Relaxed surfaces of Zr3Al (Pm-3m)

Miller indices refer to the conventional cell with roughly a = 4.4 Å. A slab's termination, or an adsorbate's site, needn't be the most stable one. Unless it was free, the lattice is the bulk crystal's, which may come from another functional.

A (111) slab (4 Al and 12 Zr atoms), relaxed in RPBE:
16
Lattice="6.2407 0 0 3.1204 5.4046 0 0 0 22.6433" pbc="T T F"
Al 6.241 3.603 7.515
Zr 1.609 0.929 7.586
Zr 4.632 0.929 7.586
Zr 3.12 3.547 7.586
Al 3.12 1.802 10.028
Zr 6.241 1.789 10.035
Zr 4.67 4.51 10.035
Zr 7.812 4.51 10.035
Al 0 0 12.615
Zr 3.12 0.013 12.608
Zr 1.571 2.696 12.608
Zr 4.67 2.696 12.608
Zr 1.511 0.873 15.057
Zr 4.729 0.873 15.057
Al 6.241 3.603 15.129
Zr 3.12 3.66 15.057

A (111) slab with H added as an adsorbate (4 Al, 1 H and 12 Zr atoms), relaxed in RPBE with the first 8 atoms held:
17
Lattice="6.2407 0 0 3.1204 5.4046 0 0 0 22.6433" pbc="T T F"
Zr 1.609 0.929 6.336
Zr 4.632 0.929 6.336
Zr 3.12 3.547 6.336
Al 6.241 3.603 6.265
Al 3.12 1.802 8.778
Zr 6.241 1.789 8.785
Zr 4.67 4.51 8.785
Zr 7.812 4.51 8.785
Al 0 0 11.369
Zr 3.12 0.004 11.377
Zr 1.564 2.702 11.376
Zr 4.677 2.702 11.376
Zr 1.526 0.881 13.803
Zr 4.714 0.881 13.803
Zr 3.12 3.642 13.804
Al 6.241 3.604 13.872
H 3.12 1.801 14.983

A (111) slab with H added as an adsorbate (4 Al, 1 H and 12 Zr atoms), relaxed in RPBE with the first 8 atoms held:
17
Lattice="6.2407 0 0 3.1204 5.4046 0 0 0 22.6433" pbc="T T F"
Zr 1.609 0.929 6.336
Zr 4.632 0.929 6.336
Zr 3.12 3.547 6.336
Al 6.241 3.603 6.265
Al 3.12 1.802 8.778
Zr 6.241 1.789 8.785
Zr 4.67 4.51 8.785
Zr 7.812 4.51 8.785
Zr 3.119 0.024 11.341
Zr 1.58 2.689 11.341
Zr 4.657 2.689 11.339
Al 9.36 5.404 11.375
Zr 1.51 0.872 13.83
Zr 4.728 0.872 13.83
Zr 3.119 3.659 13.83
Al 6.24 3.602 13.851
H 9.36 5.404 15.041
